Relaxed structures: Fm-3m Ni(111) on P-3m1 BaMg2P2(10-11)

7 cells of Ni(111) on 1 of BaMg2P2(10-11), with [1-21] along [1-210]; the film is strained by +2.4% and −1.4% in the plane and −0.5% along its normal. The learned potential PET-MAD placed the film on the substrate, for up to three pairs of terminations. DFT then relaxed up to 6 Å on each side of the interface, with the rest of the substrate held and the rest of the film rigid, and the same atoms of each slab alone.

The interface (7 Ba, 14 Mg, 42 Ni and 14 P atoms), relaxed in r2SCAN+rVV10:
77
Lattice="4.35 0 0 -2.175 8.4632 0 0 0 46.08" pbc="T T F"
Mg 0 3.185 6.653
P 2.177 4.409 7.047
Ba 0.003 6.896 7.156
P 0 0.82 7.497
Mg 2.176 1.991 8.321
Mg 2.175 4.851 9.634
P 0 6.1 10.388
Ba 0 0.071 10.64
P 2.174 2.526 10.854
Mg 0 3.758 11.598
Mg 0 6.539 13.02
P 2.175 7.778 13.807
Ba 2.175 1.756 13.996
P 0 4.196 14.185
Mg 2.175 5.435 14.971
Mg 2.175 8.216 16.393
P 2.175 0.991 17.18
Ba 0 3.432 17.369
P 2.175 5.873 17.558
Mg 0 7.112 18.345
Mg 2.175 1.43 19.767
P 0 2.668 20.553
Ba 2.175 5.109 20.742
P 0 7.55 20.931
Mg 0 0.326 21.718
Mg 0 3.107 23.14
P 2.17 4.302 24.005
Ba -0.007 6.707 24.11
P -0.007 0.733 24.2
Mg 2.168 1.88 25.007
Mg 2.17 4.628 26.65
Ba 2.096 8.032 27.118
Mg 0.001 3.019 27.378
P 2.178 1.887 27.632
P -0.023 5.63 27.56
Ni 1.443 5.557 29.425
Ni 1.463 0.703 29.499
Ni 3.609 1.893 29.524
Ni 1.477 3.129 29.465
Ni -0.732 4.367 29.451
Ni -0.704 6.76 29.481
Ni 1.453 7.955 29.702
Ni 0.676 1.915 31.49
Ni 2.881 3.136 31.485
Ni 0.697 4.32 31.461
Ni 2.833 5.538 31.464
Ni 0.687 6.729 31.545
Ni -1.433 7.955 31.515
Ni 2.863 0.711 31.566
Ni -0.044 0.705 33.504
Ni 2.117 1.922 33.497
Ni -0.054 3.122 33.484
Ni 2.116 4.333 33.474
Ni -0.064 5.527 33.487
Ni 2.127 6.744 33.498
Ni -0.054 7.951 33.513
Ni 1.369 0.703 35.49
Ni 3.543 1.912 35.49
Ni 1.369 3.121 35.49
Ni -0.806 4.33 35.49
Ni 1.368 5.539 35.49
Ni -0.806 6.748 35.49
Ni 1.369 7.957 35.49
Ni 2.818 0.703 37.482
Ni 0.644 1.912 37.482
Ni 2.818 3.121 37.482
Ni 0.643 4.33 37.482
Ni 2.818 5.539 37.482
Ni 0.643 6.748 37.482
Ni -1.532 7.957 37.482
Ni -0.082 0.703 39.474
Ni 2.094 1.912 39.474
Ni -0.081 3.121 39.474
Ni 2.094 4.33 39.474
Ni -0.081 5.539 39.474
Ni 2.093 6.748 39.474
Ni -0.081 7.957 39.474

The slab of P-3m1 BaMg2P2(10-11) alone (7 Ba, 14 Mg and 14 P atoms), relaxed in r2SCAN+rVV10:
35
Lattice="4.35 0 0 -2.175 8.4632 0 0 0 34.56" pbc="T T F"
Mg 0 3.185 6.57
P 2.177 4.409 6.963
Ba 0.003 6.896 7.072
P 0 0.82 7.413
Mg 2.176 1.991 8.237
Mg 2.175 4.851 9.551
P 0 6.1 10.304
Ba 0 0.071 10.556
P 2.174 2.526 10.77
Mg 0 3.758 11.514
Mg 0 6.539 12.936
P 2.175 7.778 13.723
Ba 2.175 1.756 13.912
P 0 4.196 14.101
Mg 2.175 5.435 14.888
Mg 2.175 8.216 16.31
P 2.175 0.991 17.096
Ba 0 3.432 17.285
P 2.175 5.873 17.474
Mg 0 7.112 18.261
Mg 2.175 1.43 19.683
P 0 2.668 20.47
Ba 2.175 5.109 20.659
P 0 7.55 20.848
Mg 0 0.326 21.634
Mg 0 3.107 23.057
P 2.176 4.34 23.799
Ba 0 6.797 24.01
P -0.002 0.766 24.265
Mg 2.174 2.014 25.018
Mg 2.176 4.876 26.332
P 0 6.05 27.155
Ba 2.173 8.432 27.506
P 2.175 2.457 27.6
Mg 0 3.678 27.99

The strained slab of Fm-3m Ni(111) alone (42 Ni atoms), relaxed in r2SCAN+rVV10:
42
Lattice="4.35 0 0 -2.175 8.4632 0 0 0 23.04" pbc="T T F"
Ni 1.431 0.69 6.55
Ni 3.606 1.899 6.55
Ni 1.431 3.108 6.55
Ni -0.744 4.317 6.55
Ni 1.431 5.526 6.55
Ni -0.744 6.735 6.55
Ni 1.431 7.944 6.55
Ni 2.868 0.688 8.524
Ni 0.693 1.897 8.524
Ni 2.868 3.106 8.524
Ni 0.693 4.315 8.524
Ni 2.868 5.524 8.524
Ni 0.693 6.733 8.524
Ni -1.482 7.942 8.524
Ni -0.037 0.692 10.515
Ni 2.138 1.901 10.515
Ni -0.037 3.11 10.515
Ni 2.138 4.319 10.515
Ni -0.037 5.528 10.515
Ni 2.138 6.737 10.515
Ni -0.037 7.946 10.515
Ni 1.413 0.691 12.516
Ni 3.588 1.9 12.516
Ni 1.413 3.109 12.516
Ni -0.762 4.318 12.516
Ni 1.413 5.527 12.516
Ni -0.762 6.736 12.516
Ni 1.413 7.945 12.516
Ni 2.863 0.691 14.508
Ni 0.688 1.9 14.508
Ni 2.863 3.109 14.508
Ni 0.688 4.318 14.508
Ni 2.863 5.527 14.508
Ni 0.688 6.736 14.508
Ni -1.487 7.945 14.508
Ni -0.037 0.691 16.5
Ni 2.138 1.9 16.5
Ni -0.037 3.109 16.5
Ni 2.138 4.318 16.5
Ni -0.037 5.527 16.5
Ni 2.138 6.736 16.5
Ni -0.037 7.945 16.5
